Relaxed structures: CN

In CN, one N atom in 24 was replaced by Ni or Ga. All runs used one cell of 48 atoms, in which the atoms and the lattice relaxed.

Ni substituting for N in CN (Pnnm), 1 in 24, spin-polarized, relaxed in HSE06:
48
Lattice="-3.9336 5.3917 0 -3.8567 -5.3339 0 3.8952 -0.0289 7.1228" pbc="T T T"
C -3.639 -4.582 0
N -4.845 -3.674 0
Ni -3.358 -1.812 0
C -4.541 -0.334 0
C -3.804 0.945 0
N -4.867 1.933 0
N -2.883 3.761 0
C -4.127 4.602 0
N -2.87 -4.34 1.182
N -4.728 -1.125 1.178
N -0.94 -1.032 1.189
N -2.978 1.06 1.175
C -1.775 1.889 1.184
C -5.644 2 1.216
C -2.172 3.451 1.187
C -2.098 -1.915 1.277
N -2.844 -1.625 2.445
C -4.018 -0.77 2.402
C -0.17 -0.785 2.365
C -3.704 0.798 2.378
C 0.208 0.764 2.367
N -1 1.634 2.357
N -4.883 1.669 2.391
N -2.907 3.729 2.354
C -1.748 1.902 3.547
C -2.138 3.473 3.522
C -1.71 -3.46 3.575
C -2.1 -1.89 3.601
N -4.808 -0.997 3.559
N -0.913 -1.026 3.563
N -2.941 1.045 3.563
N 0.954 1.016 3.56
N 1.051 -1.654 4.678
C -0.123 -0.798 4.721
C 0.191 0.769 4.745
N -0.988 1.64 4.732
N -0.962 -3.729 4.766
N -2.868 -1.634 4.769
C -4.065 -0.756 4.758
C -3.687 0.793 4.756
C 1.797 -1.944 5.846
C -1.736 -3.474 5.939
C -2.133 -1.912 5.936
N -0.833 -1.154 5.945
N -2.908 1.023 5.941
N 0.917 1.031 5.947
C -1.749 1.971 5.907
N -0.978 4.331 5.934

Ni substituting for N in CN (Pnnm), 1 in 24, spin-polarized, relaxed in PBEsol:
48
Lattice="-3.945 5.414 0 -3.8697 -5.3573 0 3.9074 -0.0284 7.1389" pbc="T T T"
C -3.647 -4.604 0
N -4.853 -3.68 0
Ni -3.379 -1.828 0
C -4.527 -0.344 0
C -3.81 0.944 0
N -4.878 1.944 0
N -2.893 3.777 0
C -4.147 4.621 0
N -2.874 -4.368 1.184
N -4.741 -1.131 1.182
N -0.953 -1.034 1.189
N -2.982 1.063 1.179
C -1.777 1.898 1.187
C -5.661 2.008 1.216
C -2.184 3.468 1.189
C -2.112 -1.925 1.278
C -4.031 -0.775 2.409
C -0.179 -0.787 2.37
C -3.712 0.803 2.383
C 0.212 0.767 2.372
N -0.998 1.648 2.363
N -4.895 1.682 2.396
N -2.922 3.741 2.358
N -2.857 -1.636 2.451
C -2.149 3.488 3.528
C -1.713 -3.476 3.583
C -2.111 -1.898 3.611
N -4.829 -0.995 3.567
N -0.922 -1.024 3.571
N -2.945 1.043 3.572
N 0.962 1.014 3.567
C -1.75 1.91 3.555
N 1.05 -1.664 4.687
C -0.124 -0.804 4.73
N -0.988 1.654 4.743
N -0.961 -3.738 4.776
N -2.884 -1.644 4.781
C -4.086 -0.758 4.769
C -3.696 0.795 4.767
C 0.196 0.775 4.756
C 1.796 -1.954 5.861
C -2.146 -1.917 5.95
C -1.754 1.979 5.923
N -0.99 4.352 5.95
C -1.739 -3.488 5.952
N -0.834 -1.16 5.957
N -2.912 1.017 5.955
N 0.925 1.035 5.959

Ni substituting for N in CN (Pnnm), 1 in 24, spin-polarized, relaxed in r2SCAN:
48
Lattice="-3.9525 5.4235 0 -3.8774 -5.3669 0 3.9149 -0.0283 7.1461" pbc="T T T"
C -3.653 -4.614 0
N -4.866 -3.689 0
Ni -3.378 -1.822 0
C -4.549 -0.337 0
C -3.819 0.945 0
N -4.885 1.948 0
N -2.9 3.78 0
C -4.157 4.632 0
N -2.88 -4.375 1.185
N -4.75 -1.134 1.183
N -0.954 -1.034 1.192
N -2.988 1.061 1.18
C -1.78 1.901 1.188
C -5.668 2.015 1.219
C -2.19 3.471 1.19
C -2.118 -1.93 1.28
C -4.042 -0.775 2.412
C -0.18 -0.786 2.372
C -3.717 0.801 2.386
C 0.215 0.766 2.374
N -4.903 1.685 2.399
N -1.001 1.65 2.365
N -2.926 3.746 2.36
N -2.863 -1.641 2.455
C -2.155 3.492 3.532
C -1.714 -3.481 3.587
C -2.117 -1.903 3.615
N -4.839 -0.997 3.571
N -0.924 -1.025 3.575
N -2.951 1.044 3.575
N 0.964 1.016 3.571
C -1.751 1.915 3.559
N 1.052 -1.669 4.691
C -0.127 -0.803 4.734
N -0.988 1.657 4.747
N -0.963 -3.745 4.781
N -2.889 -1.649 4.786
C -4.095 -0.758 4.774
C -3.7 0.794 4.772
C 0.198 0.773 4.76
C 1.797 -1.958 5.866
C -1.753 1.987 5.927
C -1.743 -3.494 5.958
C -2.152 -1.924 5.956
N -0.835 -1.162 5.963
N -2.918 1.02 5.961
N 0.927 1.033 5.966
N -0.991 4.362 5.954

Ni substituting for N in CN (Pnnm), 1 in 24, spin-polarized, relaxed in r2SCAN+rVV10:
48
Lattice="-3.9458 5.409 0 -3.8728 -5.3541 0 3.9093 -0.0275 7.1422" pbc="T T T"
C -3.646 -4.604 0
N -4.854 -3.677 0
Ni -3.38 -1.822 0
C -4.552 -0.333 0
C -3.811 0.941 0
N -4.873 1.948 0
N -2.899 3.768 0
C -4.153 4.621 0
N -2.872 -4.368 1.184
N -4.747 -1.131 1.182
N -0.958 -1.026 1.191
N -2.978 1.052 1.179
C -1.775 1.896 1.188
C -5.657 2.01 1.218
C -2.188 3.461 1.189
C -2.119 -1.924 1.278
C -4.039 -0.773 2.411
C -0.182 -0.784 2.371
C -3.709 0.797 2.385
C 0.217 0.764 2.373
N -0.994 1.649 2.363
N -4.891 1.683 2.397
N -2.926 3.733 2.359
N -2.864 -1.641 2.454
C -2.153 3.482 3.53
C -1.709 -3.471 3.585
C -2.117 -1.899 3.613
N -4.837 -0.992 3.569
N -0.927 -1.019 3.573
N -2.941 1.037 3.573
N 0.968 1.01 3.569
C -1.746 1.91 3.557
N 1.046 -1.668 4.688
C -0.129 -0.801 4.732
N -0.982 1.656 4.745
N -0.958 -3.732 4.779
N -2.89 -1.649 4.783
C -4.091 -0.756 4.771
C -3.692 0.791 4.769
C 0.201 0.77 4.758
C 1.79 -1.952 5.864
C -1.748 1.982 5.924
C -1.739 -3.486 5.955
C -2.152 -1.921 5.953
N -0.838 -1.158 5.96
N -2.908 1.014 5.958
N 0.931 1.024 5.963
N -0.994 4.356 5.951

Ga substituting for N in CN (Pnnm), 1 in 24, relaxed in HSE06:
48
Lattice="-3.9845 5.3964 0 -3.8505 -5.296 0 3.9175 -0.0502 7.1661" pbc="T T T"
C -3.612 -4.574 0
N -4.8 -3.509 0
Ga -3.287 -1.977 0
C -4.281 -0.469 0
C -3.785 0.931 0
N -4.908 1.858 0
N -2.959 3.763 0
C -4.198 4.593 0
N -2.885 -4.297 1.191
N -0.95 -1.031 1.211
N -2.969 1.094 1.184
C -1.791 1.948 1.206
C -2.215 3.526 1.203
N -4.937 -0.873 1.252
C -5.645 1.975 1.252
C -2.058 -1.961 1.374
C -0.174 -0.783 2.389
C -4.082 -0.732 2.407
C -3.702 0.81 2.404
C 0.198 0.761 2.384
N -4.899 1.649 2.42
N -1.011 1.653 2.374
N -2.984 3.71 2.379
N -2.876 -1.642 2.466
C -2.193 3.477 3.538
C -1.689 -3.443 3.596
C -2.126 -1.87 3.628
N -4.851 -0.953 3.581
N -0.933 -1.003 3.585
N 0.964 1.004 3.572
N -2.954 1.055 3.594
C -1.756 1.903 3.57
N 1.042 -1.692 4.7
N -0.982 1.599 4.746
N -0.944 -3.693 4.792
N -2.917 -1.637 4.787
C -0.164 -0.782 4.759
C -4.091 -0.733 4.777
C -3.719 0.811 4.783
C 0.215 0.76 4.762
C -2.125 3.385 5.792
N -1.019 -0.923 5.914
C -1.728 1.925 5.914
C -1.724 -3.398 5.96
C -2.148 -1.821 5.963
N -2.952 1.049 5.975
N 0.949 1.044 5.982
N -1.017 4.315 5.955

Ga substituting for N in CN (Pnnm), 1 in 24, relaxed in PBEsol:
48
Lattice="-4.0035 5.4179 0 -3.8654 -5.3145 0 3.9344 -0.0517 7.1773" pbc="T T T"
C -3.609 -4.603 0
N -4.824 -3.513 0
Ga -3.307 -1.995 0
C -4.3 -0.475 0
C -3.793 0.929 0
N -4.925 1.865 0
N -2.977 3.769 0
C -4.223 4.61 0
N -2.892 -4.319 1.192
N -0.959 -1.033 1.212
N -2.977 1.095 1.187
C -1.798 1.955 1.209
C -2.23 3.544 1.204
N -4.967 -0.859 1.254
C -5.664 1.987 1.253
C -2.069 -1.968 1.376
C -0.179 -0.786 2.392
C -4.106 -0.731 2.41
C -3.715 0.816 2.408
C 0.203 0.763 2.386
N -4.915 1.664 2.424
N -1.013 1.665 2.377
N -3.002 3.721 2.383
N -2.891 -1.651 2.468
C -2.209 3.493 3.543
C -1.69 -3.456 3.602
C -2.14 -1.873 3.634
N -0.942 -1.001 3.591
N -4.876 -0.949 3.587
N 0.972 1.003 3.576
N -2.963 1.055 3.601
C -1.759 1.91 3.575
N 1.043 -1.703 4.709
N -0.944 -3.702 4.8
N -2.933 -1.645 4.794
C -0.172 -0.783 4.768
C -4.114 -0.735 4.785
C -3.731 0.815 4.791
C 0.22 0.764 4.769
N -0.98 1.612 4.754
C -2.138 3.398 5.801
N -1.033 -0.911 5.923
C -1.73 1.935 5.925
C -1.729 -3.411 5.969
C -2.16 -1.822 5.973
N -2.961 1.048 5.985
N 0.957 1.043 5.99
N -1.028 4.333 5.966

Ga substituting for N in CN (Pnnm), 1 in 24, relaxed in r2SCAN:
48
Lattice="-4.0115 5.4316 0 -3.8691 -5.325 0 3.9403 -0.0533 7.1859" pbc="T T T"
C -3.605 -4.617 0
N -4.827 -3.512 0
Ga -3.312 -1.994 0
C -4.3 -0.478 0
C -3.798 0.93 0
N -4.929 1.869 0
N -2.984 3.777 0
C -4.232 4.622 0
N -2.893 -4.329 1.193
N -0.962 -1.033 1.213
N -2.98 1.096 1.188
C -1.8 1.964 1.211
C -2.236 3.551 1.207
N -4.978 -0.857 1.257
C -5.668 1.996 1.256
C -2.077 -1.976 1.374
C -0.182 -0.786 2.395
C -4.117 -0.726 2.414
C -3.719 0.817 2.412
C 0.206 0.761 2.388
N -4.921 1.672 2.427
N -1.014 1.671 2.38
N -3.01 3.73 2.386
N -2.895 -1.658 2.472
C -2.217 3.5 3.548
C -1.689 -3.461 3.607
C -2.145 -1.879 3.638
N -0.944 -1.002 3.595
N -4.884 -0.949 3.591
N 0.974 1.003 3.58
N -2.966 1.056 3.606
C -1.761 1.917 3.579
N 1.046 -1.711 4.714
N -0.943 -3.707 4.805
N -2.939 -1.649 4.8
C -0.177 -0.78 4.772
C -4.123 -0.733 4.791
C -3.735 0.814 4.798
C 0.222 0.764 4.774
N -0.98 1.619 4.759
C -2.148 3.402 5.812
N -1.038 -0.91 5.928
C -1.728 1.943 5.93
C -1.729 -3.414 5.975
C -2.165 -1.827 5.979
N -2.964 1.049 5.993
N 0.961 1.043 5.997
N -1.033 4.345 5.973

Ga substituting for N in CN (Pnnm), 1 in 24, relaxed in r2SCAN+rVV10:
48
Lattice="-4.0051 5.4172 0 -3.8655 -5.3128 0 3.9353 -0.0522 7.1819" pbc="T T T"
C -3.601 -4.606 0
N -4.818 -3.504 0
Ga -3.312 -1.994 0
C -4.298 -0.477 0
C -3.791 0.926 0
N -4.919 1.868 0
N -2.983 3.764 0
C -4.227 4.611 0
N -2.886 -4.322 1.192
N -0.965 -1.026 1.212
N -2.971 1.089 1.187
C -1.796 1.959 1.21
C -2.234 3.54 1.206
N -4.976 -0.852 1.257
C -5.659 1.991 1.255
C -2.077 -1.97 1.372
C -0.184 -0.783 2.393
C -4.114 -0.725 2.412
C -3.712 0.813 2.411
C 0.208 0.758 2.387
N -4.91 1.67 2.425
N -1.009 1.668 2.379
N -3.009 3.716 2.384
N -2.895 -1.656 2.47
C -2.215 3.49 3.546
C -1.686 -3.452 3.605
C -2.145 -1.875 3.636
N -0.947 -0.996 3.592
N -4.882 -0.944 3.589
N -2.958 1.049 3.604
N 0.978 0.997 3.578
C -1.756 1.913 3.577
N 1.04 -1.709 4.711
N -0.939 -3.697 4.803
N -2.939 -1.649 4.797
C -0.178 -0.777 4.769
C -4.119 -0.731 4.789
C -3.727 0.811 4.795
C 0.224 0.761 4.771
N -0.975 1.618 4.757
C -2.147 3.395 5.809
N -1.041 -0.905 5.925
C -1.724 1.938 5.927
C -1.726 -3.406 5.972
C -2.164 -1.825 5.976
N -2.956 1.043 5.989
N 0.964 1.037 5.994
N -1.035 4.339 5.97
